Relaxed point defects in Sr3PtSb2 (Pnma)

Each is one defect in a periodic cell, named by the atoms that it adds and removes. Nearby atoms may have rearranged, and its site needn't be the most stable one. Unless it was free, the lattice is the bulk crystal's, which may come from another functional.

One Sr vacancy (Pt12Sb24Sr35, charge -2), relaxed in r2SCAN+rVV10:
71
Lattice="0 0 12.5027 12.8062 0 0 0 14.1013 0" pbc="T T T"
Sb 2.575 12.886 0.004
Sb 10.277 1.174 0.097
Sb 10.275 5.866 0.062
Sb 10.274 10.585 0.062
Sr 4.814 1.174 0.509
Sr 4.939 5.885 0.607
Sr 4.934 10.567 0.612
Sr 0.722 1.178 1.521
Sr 0.713 5.875 1.539
Sr 0.715 10.59 1.537
Pt 7.964 1.177 1.677
Pt 7.995 5.874 1.679
Pt 7.995 10.578 1.675
Sb 6.62 3.534 2.383
Sb 6.623 8.228 2.415
Sb 6.625 12.923 2.378
Sr 9.928 3.52 2.488
Sr 9.936 8.226 2.494
Sr 9.927 12.929 2.485
Sr 3.504 3.558 3.668
Sr 3.506 12.889 3.658
Sr 3.519 8.224 3.773
Sb 0.185 3.531 3.885
Sb 0.205 8.225 3.859
Sb 0.186 12.921 3.888
Pt 1.544 1.172 4.522
Pt 1.563 5.875 4.584
Pt 1.564 10.572 4.583
Sr 7.123 1.179 4.676
Sr 7.114 5.857 4.714
Sr 7.117 10.605 4.709
Sr 11.293 1.172 5.633
Sr 11.326 5.855 5.642
Sr 11.323 10.595 5.64
Sb 3.935 1.171 5.914
Sb 3.841 5.86 6.175
Sb 3.842 10.593 6.177
Sb 8.928 3.534 6.339
Sb 8.959 8.223 6.323
Sb 8.926 12.918 6.342
Sr 1.556 3.408 6.938
Sr 1.485 8.226 6.894
Sr 1.551 13.049 6.933
Sr 5.613 3.453 7.816
Sr 5.68 8.221 7.777
Sr 5.613 12.993 7.818
Pt 11.242 8.228 7.944
Pt 11.233 3.512 7.958
Pt 11.233 12.943 7.959
Sb 12.609 10.601 8.65
Sb 12.571 1.176 8.656
Sb 12.607 5.855 8.652
Sr 9.228 1.181 8.753
Sr 9.286 5.868 8.759
Sr 9.29 10.583 8.758
Sr 2.878 5.833 10.021
Sr 2.876 10.625 10.032
Sb 6.111 1.175 10.095
Sb 6.198 5.888 10.071
Sb 6.201 10.563 10.071
Pt 4.823 8.229 10.794
Pt 4.851 3.608 10.851
Pt 4.854 12.851 10.853
Sr 12.176 3.472 10.978
Sr 12.108 8.223 10.959
Sr 12.179 12.972 10.982
Sr 7.864 3.5 11.848
Sr 7.896 8.227 11.87
Sr 7.861 12.961 11.852
Sb 2.536 8.226 12.398
Sb 2.571 3.573 12.499

One Sb vacancy (Pt12Sb23Sr36, charge +1), relaxed in r2SCAN+rVV10:
71
Lattice="0 0 12.5027 12.8062 0 0 0 14.1013 0" pbc="T T T"
Sb 10.275 5.877 0.107
Sb 10.279 10.569 0.116
Sr 5.031 1.169 0.423
Sr 4.902 5.891 0.66
Sr 4.904 10.547 0.657
Sr 0.716 1.178 1.522
Sr 0.714 5.866 1.526
Sr 0.713 10.584 1.526
Pt 7.945 1.17 1.606
Pt 7.977 5.863 1.694
Pt 7.976 10.581 1.695
Sb 6.607 3.506 2.388
Sb 6.615 8.225 2.419
Sb 6.606 12.946 2.39
Sr 9.927 3.494 2.463
Sr 9.93 8.224 2.545
Sr 9.928 12.952 2.462
Sr 3.533 3.487 3.753
Sb 0.215 8.224 3.845
Sr 3.524 8.223 3.763
Sr 3.532 12.965 3.759
Sb 0.216 3.505 3.852
Sb 0.216 12.949 3.854
Pt 1.563 5.861 4.543
Pt 1.56 10.586 4.543
Pt 1.571 1.176 4.593
Sr 7.105 1.178 4.725
Sr 7.122 5.855 4.713
Sr 7.123 10.599 4.713
Sr 11.317 5.856 5.62
Sr 11.314 10.597 5.615
Sr 11.313 1.172 5.654
Sb 3.851 5.862 6.159
Sb 3.849 10.583 6.161
Sb 3.879 1.174 6.262
Sb 8.964 8.225 6.3
Sb 8.92 3.506 6.384
Sb 8.912 12.946 6.394
Sr 1.484 3.537 6.889
Sr 1.474 8.226 6.865
Sr 1.481 12.919 6.888
Sr 5.676 8.221 7.744
Sr 5.68 3.559 7.841
Sr 5.684 12.889 7.839
Pt 11.238 8.228 7.926
Pt 11.226 3.506 7.954
Pt 11.221 12.951 7.955
Sb 12.586 10.578 8.645
Sb 12.629 1.178 8.672
Sr 9.285 5.898 8.732
Sb 12.585 5.877 8.651
Sr 9.283 10.556 8.733
Sr 9.293 1.179 8.823
Sr 3.01 1.174 9.909
Sr 2.855 5.896 9.974
Sr 2.852 10.557 9.977
Sb 6.211 5.935 10.1
Sb 6.204 10.508 10.09
Pt 4.778 3.711 10.849
Pt 4.811 8.22 10.831
Pt 4.78 12.738 10.85
Sr 12.105 3.524 10.969
Sr 12.092 8.225 10.972
Sr 12.099 12.92 10.967
Sr 7.867 3.619 11.865
Sr 7.918 8.221 11.915
Sr 7.863 12.819 11.865
Sb 10.137 1.168 12.443
Sb 2.544 3.484 12.407
Sb 2.534 8.224 12.416
Sb 2.542 12.97 12.41

One Sb vacancy (Pt12Sb23Sr36, charge +2, atomic moments summing to 0.3 μB), relaxed in r2SCAN+rVV10:
71
Lattice="0 0 12.5027 12.8062 0 0 0 14.1013 0" pbc="T T T"
Sb 10.286 5.877 0.125
Sb 10.287 10.567 0.124
Sr 5.045 1.171 0.444
Sr 4.915 5.913 0.683
Sr 4.917 10.53 0.684
Sr 0.702 1.18 1.531
Sr 0.71 5.876 1.528
Sr 0.711 10.579 1.53
Pt 7.941 1.169 1.587
Pt 7.979 5.863 1.704
Pt 7.984 10.58 1.702
Sb 6.611 3.5 2.386
Sb 6.627 8.226 2.428
Sb 6.612 12.95 2.392
Sr 9.934 3.481 2.453
Sr 9.939 8.224 2.549
Sr 9.936 12.964 2.451
Sb 0.225 3.499 3.838
Sr 3.543 3.48 3.77
Sb 0.218 8.223 3.839
Sr 3.528 8.226 3.763
Sb 0.224 12.95 3.84
Sr 3.543 12.965 3.776
Pt 1.562 5.861 4.537
Pt 1.558 10.59 4.541
Pt 1.579 1.176 4.608
Sr 7.104 1.177 4.73
Sr 7.122 5.853 4.714
Sr 7.12 10.6 4.715
Sr 11.317 5.852 5.612
Sr 11.315 10.598 5.614
Sr 11.315 1.172 5.655
Sb 3.845 5.866 6.152
Sb 3.841 10.58 6.158
Sb 3.878 1.174 6.292
Sb 8.965 8.224 6.3
Sb 8.914 3.501 6.407
Sb 8.908 12.948 6.413
Sr 1.477 3.547 6.884
Sr 1.464 8.225 6.854
Sr 1.476 12.909 6.885
Sr 5.666 8.222 7.712
Sr 5.662 3.58 7.824
Sr 5.662 12.865 7.822
Pt 11.237 8.227 7.923
Pt 11.232 3.506 7.951
Pt 11.229 12.948 7.952
Sb 12.58 5.882 8.647
Sb 12.581 10.573 8.644
Sb 12.637 1.176 8.668
Sr 9.293 5.902 8.725
Sr 9.292 10.552 8.727
Sr 9.322 1.179 8.826
Sr 2.979 1.174 9.907
Sr 2.831 5.928 9.952
Sr 2.831 10.523 9.951
Sb 6.221 5.946 10.078
Sb 6.217 10.5 10.076
Pt 4.823 8.221 10.831
Pt 4.741 3.799 10.87
Pt 4.742 12.653 10.873
Sr 12.087 3.53 10.961
Sr 12.081 8.224 10.975
Sr 12.085 12.913 10.958
Sr 7.883 3.661 11.876
Sr 7.94 8.222 11.927
Sr 7.88 12.785 11.876
Sb 10.107 1.167 12.403
Sb 2.551 3.467 12.404
Sb 2.547 8.226 12.42
Sb 2.551 12.986 12.407

One interstitial Sr atom (Pt12Sb24Sr37, charge +2), relaxed in r2SCAN+rVV10:
73
Lattice="0 0 12.5027 12.8062 0 0 0 14.1013 0" pbc="T T T"
Sr 5.136 1.163 0.132
Sb 10.193 1.165 0.112
Sb 10.259 5.863 0.107
Sb 10.262 10.579 0.11
Sr 4.944 5.907 0.576
Sr 4.945 10.531 0.571
Sr 0.712 1.173 1.472
Sr 0.709 5.883 1.51
Sr 0.704 10.57 1.507
Pt 7.862 1.168 1.738
Pt 7.97 5.865 1.693
Pt 7.972 10.573 1.695
Sb 6.597 3.528 2.422
Sb 6.594 8.224 2.424
Sb 6.595 12.917 2.419
Sr 9.946 3.524 2.509
Sr 9.925 8.221 2.513
Sr 9.943 12.917 2.512
Sr 4.385 1.171 2.962
Sb 0.258 3.487 3.837
Sr 3.488 3.99 3.814
Sb 0.19 8.222 3.817
Sr 3.516 8.221 3.819
Sr 3.485 12.454 3.805
Sb 0.255 12.957 3.838
Pt 1.73 1.166 4.443
Pt 1.5 5.951 4.621
Pt 1.495 10.495 4.619
Sr 7.179 5.903 4.733
Sr 7.179 10.545 4.732
Sr 7.351 1.178 4.848
Sr 11.381 1.173 5.632
Sr 11.34 5.876 5.647
Sr 11.335 10.568 5.647
Sb 3.93 1.177 6.114
Sb 9.037 3.549 6.328
Sb 3.807 5.939 6.307
Sb 8.985 8.218 6.343
Sb 3.803 10.514 6.305
Sb 9.036 12.899 6.325
Sr 1.5 3.516 6.891
Sr 1.433 8.225 6.933
Sr 1.5 12.937 6.886
Sr 5.74 3.587 7.698
Sr 5.739 12.858 7.695
Sr 5.725 8.219 7.809
Pt 11.289 3.526 7.966
Pt 11.248 8.228 7.974
Pt 11.289 12.923 7.966
Sr 9.349 1.173 8.731
Sb 12.637 1.173 8.666
Sb 12.604 5.863 8.696
Sb 12.604 10.586 8.698
Sr 9.305 5.881 8.765
Sr 9.306 10.565 8.763
Sb 6.264 1.172 9.818
Sr 2.902 1.175 9.933
Sr 2.898 5.867 9.987
Sr 2.899 10.577 9.987
Sb 6.227 5.88 10.079
Sb 6.227 10.561 10.074
Pt 4.87 3.537 10.714
Pt 4.867 12.911 10.706
Pt 4.852 8.223 10.815
Sr 12.106 3.505 10.999
Sr 12.103 8.221 10.998
Sr 12.11 12.93 11.001
Sr 7.91 3.554 11.845
Sr 7.908 12.889 11.845
Sr 7.909 8.224 11.882
Sb 2.548 8.222 12.401
Sb 2.663 3.482 12.472
Sb 2.66 12.959 12.469

One interstitial Pt atom (Pt13Sb24Sr36, charge +2), loosely relaxed in r2SCAN+rVV10:
73
Lattice="0 0 12.5027 12.8062 0 0 0 14.1013 0" pbc="T T T"
Sb 10.251 10.575 0.107
Sb 10.32 1.306 0.317
Sb 10.316 5.756 0.308
Sr 4.92 1.158 0.576
Sr 4.917 5.892 0.576
Sr 4.927 10.574 0.587
Pt 11.704 3.525 1.345
Sr 0.825 1.113 1.472
Sr 0.823 5.944 1.474
Sr 0.739 10.576 1.491
Pt 8.003 1.145 1.705
Pt 8.006 5.9 1.701
Pt 7.984 10.574 1.677
Sb 6.504 3.531 2.386
Sb 6.616 8.233 2.385
Sb 6.615 12.925 2.385
Sr 9.93 8.25 2.598
Sr 9.929 12.897 2.6
Sr 9.56 3.528 3.054
Sb 0.164 3.526 3.737
Sr 3.494 3.514 3.688
Sr 3.539 8.213 3.711
Sr 3.539 12.91 3.713
Sb 0.231 8.245 3.838
Sb 0.23 12.907 3.835
Pt 1.566 1.185 4.531
Pt 1.567 5.863 4.53
Pt 1.605 10.577 4.566
Sr 7.051 1.142 4.738
Sr 7.048 5.919 4.74
Sr 7.124 10.581 4.719
Sr 11.33 1.147 5.609
Sr 11.332 5.903 5.608
Sr 11.342 10.575 5.645
Sb 3.817 1.172 6.144
Sb 3.824 5.867 6.146
Sb 3.863 10.571 6.148
Sb 8.967 8.231 6.301
Sb 8.969 12.924 6.302
Sb 8.911 3.527 6.371
Sr 1.443 3.53 6.832
Sr 1.481 8.243 6.894
Sr 1.477 12.915 6.893
Sr 5.676 3.521 7.788
Sr 5.705 8.23 7.791
Sr 5.704 12.921 7.793
Pt 11.25 3.524 7.889
Pt 11.238 8.23 7.944
Pt 11.238 12.92 7.948
Sb 12.589 1.168 8.633
Sb 12.589 5.886 8.632
Sr 9.274 1.186 8.695
Sr 9.274 5.872 8.697
Sr 9.28 10.578 8.74
Sb 12.59 10.578 8.681
Sr 2.915 1.184 9.963
Sr 2.912 5.865 9.962
Sr 2.906 10.575 9.957
Sb 6.245 1.171 10.089
Sb 6.242 5.877 10.082
Sb 6.233 10.574 10.1
Pt 4.9 3.527 10.799
Pt 4.87 8.224 10.788
Pt 4.872 12.928 10.79
Sr 12.213 3.525 10.893
Sr 12.113 8.199 10.975
Sr 12.113 12.945 10.978
Sr 7.939 3.529 11.916
Sr 7.916 8.196 11.866
Sr 7.912 12.958 11.868
Sb 2.572 8.251 12.349
Sb 2.613 3.526 12.358
Sb 2.576 12.903 12.353

One interstitial Pt atom (Pt13Sb24Sr36, charge -2), relaxed in r2SCAN+rVV10:
73
Lattice="0 0 12.5027 12.8062 0 0 0 14.1013 0" pbc="T T T"
Sb 10.227 5.906 0.009
Sb 10.231 10.547 0.015
Sr 4.903 1.172 0.599
Sr 4.869 5.848 0.628
Sr 4.872 10.598 0.626
Pt 7.882 1.169 1.527
Sr 0.69 5.872 1.532
Sr 0.693 10.585 1.54
Sr 0.563 1.176 1.594
Pt 7.907 5.943 1.632
Pt 7.913 10.51 1.638
Sb 6.583 3.54 2.382
Sb 6.574 8.229 2.421
Sb 6.579 12.911 2.388
Sr 9.911 8.225 2.463
Sr 9.881 3.829 2.605
Sr 9.885 12.635 2.608
Pt 10.497 1.184 2.671
Sr 3.514 8.226 3.747
Sr 3.548 3.486 3.777
Sr 3.548 12.96 3.786
Sb 0.225 3.587 3.859
Sb 0.196 8.221 3.855
Sb 0.229 12.865 3.869
Pt 1.607 1.179 4.581
Sr 7.51 1.181 4.554
Pt 1.63 5.868 4.555
Pt 1.628 10.58 4.562
Sr 7.098 5.876 4.72
Sr 7.101 10.581 4.724
Sr 11.321 1.179 5.557
Sr 11.356 5.883 5.669
Sr 11.353 10.562 5.666
Sb 3.872 1.175 6.201
Sb 3.893 5.891 6.183
Sb 3.887 10.557 6.191
Sb 8.956 8.222 6.336
Sb 8.942 3.596 6.441
Sb 8.948 12.859 6.432
Sr 1.499 3.523 6.872
Sr 1.509 8.22 6.873
Sr 1.497 12.931 6.875
Sr 5.704 3.507 7.761
Sr 5.705 8.222 7.805
Sr 5.707 12.938 7.76
Pt 11.241 8.227 7.947
Pt 11.267 3.547 7.964
Pt 11.267 12.906 7.962
Sb 12.606 1.174 8.629
Sb 12.628 5.893 8.671
Sb 12.625 10.558 8.669
Sr 9.289 1.173 8.755
Sr 9.297 5.897 8.812
Sr 9.296 10.558 8.808
Sr 2.852 1.177 9.979
Sr 2.872 5.871 10.002
Sr 2.876 10.58 9.997
Sb 6.15 1.174 10.054
Sb 6.168 5.873 10.106
Sb 6.169 10.575 10.106
Pt 4.797 3.522 10.793
Pt 4.801 8.223 10.822
Pt 4.8 12.931 10.792
Sr 12.075 3.503 10.972
Sr 12.111 8.223 10.982
Sr 12.075 12.934 10.971
Sr 7.856 3.507 11.852
Sr 7.843 8.23 11.866
Sr 7.854 12.945 11.856
Sb 10.155 1.167 12.352
Sb 2.501 3.517 12.403
Sb 2.53 8.228 12.437
Sb 2.506 12.939 12.404

One interstitial Pt atom (Pt13Sb24Sr36, charge +1, atomic moments summing to 0.6 μB), loosely relaxed in r2SCAN+rVV10:
73
Lattice="0 0 12.5027 12.8062 0 0 0 14.1013 0" pbc="T T T"
Sb 10.252 10.575 0.079
Sb 10.324 1.278 0.292
Sb 10.323 5.774 0.284
Sr 4.916 1.161 0.586
Sr 4.914 5.889 0.585
Sr 4.924 10.574 0.594
Pt 11.697 3.522 1.332
Sr 0.811 1.118 1.485
Sr 0.808 5.938 1.485
Sr 0.735 10.576 1.502
Pt 7.991 1.148 1.713
Pt 7.995 5.897 1.709
Pt 7.986 10.575 1.676
Sb 6.495 3.53 2.389
Sb 6.611 8.237 2.388
Sb 6.609 12.918 2.389
Sr 9.935 8.248 2.57
Sr 9.934 12.897 2.573
Sr 9.557 3.527 3.031
Sb 0.164 3.526 3.74
Sr 3.491 3.52 3.712
Sr 3.53 8.217 3.735
Sr 3.529 12.919 3.737
Sb 0.232 8.246 3.84
Sb 0.23 12.904 3.837
Pt 1.556 1.201 4.526
Pt 1.558 5.848 4.527
Pt 1.601 10.576 4.565
Sr 7.048 1.14 4.731
Sr 7.047 5.92 4.732
Sr 7.128 10.58 4.715
Sr 11.331 1.145 5.599
Sr 11.332 5.905 5.599
Sr 11.334 10.575 5.633
Sb 3.828 1.171 6.158
Sb 3.828 5.878 6.162
Sb 3.868 10.573 6.162
Sb 8.962 8.228 6.31
Sb 8.962 12.923 6.311
Sb 8.913 3.526 6.364
Sr 1.455 3.528 6.816
Sr 1.488 8.24 6.88
Sr 1.487 12.916 6.878
Sr 5.669 3.519 7.785
Sr 5.703 8.225 7.793
Sr 5.702 12.92 7.794
Pt 11.252 3.525 7.885
Pt 11.242 8.23 7.944
Pt 11.242 12.922 7.945
Sb 12.596 1.17 8.629
Sb 12.597 5.883 8.627
Sr 9.284 1.183 8.693
Sr 9.285 5.87 8.694
Sr 9.287 10.577 8.741
Sb 12.598 10.578 8.679
Sr 2.917 1.188 9.966
Sr 2.916 5.865 9.964
Sr 2.911 10.578 9.962
Sb 6.252 1.174 10.089
Sb 6.252 5.873 10.086
Sb 6.236 10.575 10.1
Pt 4.904 3.527 10.8
Pt 4.871 8.222 10.791
Pt 4.873 12.932 10.792
Sr 12.209 3.524 10.896
Sr 12.111 8.193 10.978
Sr 12.111 12.953 10.979
Sr 7.962 3.527 11.939
Sr 7.913 8.199 11.876
Sr 7.915 12.961 11.879
Sb 2.607 3.525 12.355
Sb 2.566 8.249 12.352
Sb 2.568 12.906 12.355

One interstitial Pt atom (Pt13Sb24Sr36, charge -1, atomic moments summing to 0.4 μB), loosely relaxed in r2SCAN+rVV10:
73
Lattice="0 0 12.5027 12.8062 0 0 0 14.1013 0" pbc="T T T"
Sb 10.092 1.167 0.042
Sb 10.239 5.876 0.102
Sb 10.233 10.566 0.088
Sr 4.943 1.176 0.563
Sr 4.881 5.879 0.612
Sr 4.88 10.567 0.609
Sr 1.136 1.186 1.518
Sr 0.679 5.845 1.545
Sr 0.678 10.621 1.546
Pt 7.826 1.174 1.644
Pt 7.919 5.91 1.684
Pt 7.91 10.535 1.679
Pt 11.312 1.142 2.425
Sb 6.536 3.55 2.412
Sb 6.56 8.226 2.416
Sb 6.53 12.906 2.413
Sr 9.897 8.225 2.511
Sr 9.825 3.598 2.592
Sr 9.811 12.822 2.599
Sb 0.186 3.471 3.81
Sr 3.529 3.562 3.827
Sb 0.171 8.23 3.832
Sr 3.487 8.225 3.757
Sr 3.524 12.893 3.83
Sb 0.178 12.991 3.812
Pt 1.662 1.178 4.598
Pt 1.567 5.887 4.566
Pt 1.574 10.566 4.567
Sr 7.138 1.177 4.693
Sr 7.088 5.893 4.722
Sr 7.085 10.564 4.726
Sr 11.257 1.179 5.583
Sr 11.334 5.849 5.619
Sr 11.337 10.6 5.627
Sb 3.875 1.179 6.221
Sb 3.842 5.9 6.211
Sb 3.838 10.557 6.218
Sb 8.96 8.223 6.311
Sb 8.923 3.552 6.36
Sb 8.93 12.902 6.36
Sr 1.449 3.53 6.865
Sr 1.443 8.225 6.87
Sr 1.446 12.927 6.866
Sr 5.694 3.542 7.778
Sr 5.691 8.224 7.79
Sr 5.694 12.906 7.778
Pt 11.22 8.226 7.947
Pt 11.223 3.53 7.96
Pt 11.224 12.924 7.963
Sr 9.269 1.176 8.746
Sb 12.576 1.176 8.652
Sb 12.576 5.876 8.678
Sb 12.579 10.575 8.683
Sr 9.271 5.886 8.759
Sr 9.273 10.568 8.768
Sr 2.891 1.178 9.934
Sr 2.875 5.9 9.954
Sr 2.874 10.558 9.955
Sb 6.209 1.175 10.067
Sb 6.189 5.899 10.097
Sb 6.187 10.548 10.094
Pt 4.863 3.525 10.757
Pt 4.795 8.224 10.824
Pt 4.859 12.928 10.758
Sr 12.06 3.482 11.023
Sr 12.077 8.22 10.999
Sr 12.06 12.961 11.025
Sr 7.857 3.567 11.891
Sr 7.871 8.224 11.891
Sr 7.851 12.89 11.89
Sb 2.561 3.568 12.302
Sb 2.559 12.896 12.308
Sb 2.51 8.228 12.43

One interstitial Sb atom (Pt12Sb25Sr36, charge +1), relaxed in r2SCAN+rVV10:
73
Lattice="0 0 12.5027 12.8062 0 0 0 14.1013 0" pbc="T T T"
Sb 10.25 10.562 0.114
Sb 10.238 1.153 0.175
Sb 10.233 5.861 0.17
Sr 4.858 1.166 0.637
Sr 4.862 5.855 0.643
Sr 4.894 10.557 0.668
Sr 0.64 1.038 1.499
Sr 0.638 5.995 1.503
Sr 0.714 10.563 1.528
Sb 2.71 3.515 1.722
Pt 7.958 10.56 1.699
Pt 7.948 1.189 1.75
Pt 7.946 5.844 1.753
Sb 6.594 3.515 2.447
Sb 6.586 8.206 2.412
Sb 6.583 12.922 2.407
Sr 9.906 8.234 2.545
Sr 9.942 3.511 2.56
Sr 9.903 12.886 2.551
Sb 0.405 3.51 3.811
Sr 3.519 8.154 3.776
Sr 3.515 12.966 3.767
Sb 0.22 8.218 3.861
Sb 0.218 12.901 3.855
Sr 3.868 3.51 4.426
Pt 1.574 10.559 4.553
Sr 7.151 1.106 4.747
Pt 1.569 1.169 4.687
Pt 1.573 5.846 4.69
Sr 7.091 10.566 4.711
Sr 7.149 5.923 4.752
Sr 11.36 1.108 5.626
Sr 11.356 5.915 5.624
Sr 11.307 10.559 5.642
Sb 3.858 10.563 6.148
Sb 9.004 3.51 6.241
Sb 8.942 8.237 6.338
Sb 8.946 12.886 6.333
Sb 3.806 1.054 6.392
Sb 3.807 5.967 6.393
Sr 1.433 8.277 6.89
Sr 1.429 12.847 6.884
Sr 1.433 3.513 7.029
Sr 5.728 8.271 7.822
Sr 5.729 12.844 7.82
Sr 5.725 3.506 7.867
Pt 11.213 3.516 7.896
Pt 11.202 8.222 7.953
Pt 11.208 12.901 7.953
Sb 12.533 1.128 8.677
Sr 9.239 1.152 8.69
Sr 9.239 5.867 8.695
Sb 12.535 5.891 8.674
Sb 12.568 10.56 8.692
Sr 9.272 10.564 8.783
Sr 2.906 0.909 9.804
Sr 2.906 6.099 9.813
Sr 2.873 10.561 10.023
Sb 6.201 1.158 10.145
Sb 6.196 5.856 10.149
Sb 6.209 10.56 10.146
Pt 4.811 3.507 10.744
Pt 4.858 8.246 10.849
Pt 4.86 12.877 10.848
Sr 11.886 3.509 10.921
Sr 12.062 8.206 10.987
Sr 12.068 12.911 10.99
Sb 2.238 3.499 11.533
Sr 7.875 3.511 11.942
Sr 7.889 8.207 11.912
Sr 7.889 12.923 11.913
Sb 2.54 8.215 12.415
Sb 2.544 12.905 12.419

One interstitial Sb atom (Pt12Sb25Sr36, charge +3), loosely relaxed in r2SCAN+rVV10:
73
Lattice="0 0 12.5027 12.8062 0 0 0 14.1013 0" pbc="T T T"
Sb 10.139 1.19 0.093
Sb 10.13 5.836 0.091
Sb 10.262 10.567 0.135
Sb 7.697 3.535 0.351
Sr 4.959 1.196 0.609
Sr 4.949 5.844 0.613
Sr 4.938 10.573 0.661
Sr 0.734 10.573 1.541
Sr 0.734 1.194 1.564
Sr 0.735 5.85 1.564
Pt 7.95 10.573 1.732
Pt 7.937 1.304 1.771
Pt 7.931 5.756 1.776
Sb 6.672 8.157 2.459
Sb 6.675 12.996 2.455
Sr 9.968 8.235 2.562
Sr 9.965 12.906 2.558
Sr 9.944 3.521 2.732
Sb 6.478 3.522 2.84
Sr 3.529 8.192 3.732
Sr 3.53 12.952 3.737
Sr 3.388 3.512 3.794
Sb 0.226 8.209 3.846
Sb 0.224 12.926 3.845
Sb 0.156 3.52 3.916
Pt 1.585 10.566 4.536
Pt 1.523 1.156 4.593
Pt 1.53 5.875 4.593
Sr 7.12 10.578 4.723
Sr 7.112 1.075 4.933
Sr 7.109 5.971 4.935
Sr 11.413 10.566 5.623
Sr 11.345 1.169 5.69
Sr 11.345 5.867 5.694
Sb 3.863 10.569 6.096
Sb 3.793 1.16 6.196
Sb 3.806 5.883 6.179
Sb 9.04 8.297 6.239
Sb 9.041 12.844 6.242
Sb 8.868 3.519 6.539
Sr 1.439 3.522 6.939
Sr 1.508 8.233 6.892
Sr 1.506 12.905 6.895
Sr 5.511 3.517 7.721
Sr 5.622 8.29 7.782
Sr 5.623 12.839 7.782
Pt 11.327 8.281 7.94
Pt 11.327 12.858 7.942
Pt 11.101 3.521 8.147
Sr 9.31 0.785 8.678
Sb 12.565 1.192 8.738
Sb 12.566 5.849 8.741
Sr 9.306 6.254 8.68
Sr 9.31 10.568 8.735
Sb 12.643 10.569 8.721
Sb 6.201 1.085 10.04
Sr 2.887 1.201 10.038
Sr 8.361 3.512 9.969
Sr 2.89 5.835 10.042
Sb 6.204 5.95 10.052
Sr 2.878 10.575 10.068
Sb 6.202 10.567 10.112
Pt 5.121 3.516 10.799
Pt 4.833 8.223 10.841
Pt 4.835 12.919 10.847
Sr 12.133 8.239 11.026
Sr 12.132 12.891 11.027
Sr 12.108 3.512 11.08
Sr 7.869 8.283 11.912
Sr 7.869 12.865 11.91
Sb 2.638 3.519 12.455
Sb 2.589 8.203 12.468
Sb 2.588 12.944 12.469

One interstitial Sb atom (Pt12Sb25Sr36, charge -1), relaxed in r2SCAN+rVV10:
73
Lattice="0 0 12.5027 12.8062 0 0 0 14.1013 0" pbc="T T T"
Sb 2.587 3.585 0.02
Sb 2.585 12.859 0.018
Sb 10.309 1.171 0.062
Sb 10.275 5.894 0.064
Sb 10.279 10.549 0.073
Sr 4.978 5.9 0.59
Sr 4.98 10.543 0.587
Sr 4.948 1.168 0.781
Sr 0.693 5.898 1.518
Sr 0.693 10.554 1.522
Sr 0.772 1.17 1.586
Pt 8.053 1.169 1.623
Pt 8.012 5.89 1.657
Pt 8.019 10.557 1.659
Sr 9.999 3.538 2.442
Sb 6.687 3.573 2.361
Sb 6.63 8.226 2.395
Sb 6.685 12.873 2.361
Sr 9.998 12.908 2.447
Sr 9.911 8.22 2.5
Sr 3.51 3.71 3.544
Sr 3.503 12.717 3.539
Sr 3.521 8.222 3.715
Sb 0.247 3.485 3.849
Sb 0.157 8.219 3.834
Sb 0.243 12.958 3.857
Pt 1.52 5.948 4.524
Pt 1.516 10.491 4.529
Sr 7.58 1.178 4.58
Pt 1.756 1.166 4.661
Sr 7.109 5.832 4.707
Sr 7.105 10.619 4.711
Sb 4.568 1.157 5.056
Sr 11.271 5.885 5.629
Sr 11.274 10.557 5.633
Sr 11.522 1.173 5.731
Sb 3.846 5.882 6.12
Sb 3.844 10.559 6.129
Sb 8.909 8.222 6.313
Sb 9.002 3.532 6.364
Sb 9.004 12.915 6.354
Sr 1.315 3.832 6.867
Sr 1.465 8.221 6.873
Sr 1.316 12.614 6.873
Sb 2.822 1.172 7.218
Sr 5.515 3.359 7.714
Sr 5.511 13.078 7.715
Sr 5.669 8.216 7.753
Pt 11.151 8.218 7.941
Pt 11.241 3.495 8.031
Pt 11.24 12.941 8.03
Sr 9.211 1.169 8.743
Sr 9.239 5.855 8.743
Sb 12.539 5.942 8.707
Sb 12.537 10.499 8.71
Sr 9.238 10.592 8.735
Sb 12.501 1.168 8.853
Sr 2.871 5.843 10.013
Sb 6.171 5.84 10.029
Sr 2.873 10.599 10.007
Sb 6.174 10.6 10.028
Sb 6.144 1.168 10.155
Sr 2.785 1.172 10.326
Pt 4.833 8.221 10.773
Pt 4.845 3.53 10.88
Pt 4.846 12.912 10.878
Sr 12.114 3.556 11.035
Sr 12.098 8.219 11.008
Sr 12.119 12.88 11.035
Sr 7.909 3.516 11.838
Sr 7.891 8.225 11.838
Sr 7.911 12.932 11.842
Sb 2.558 8.225 12.413
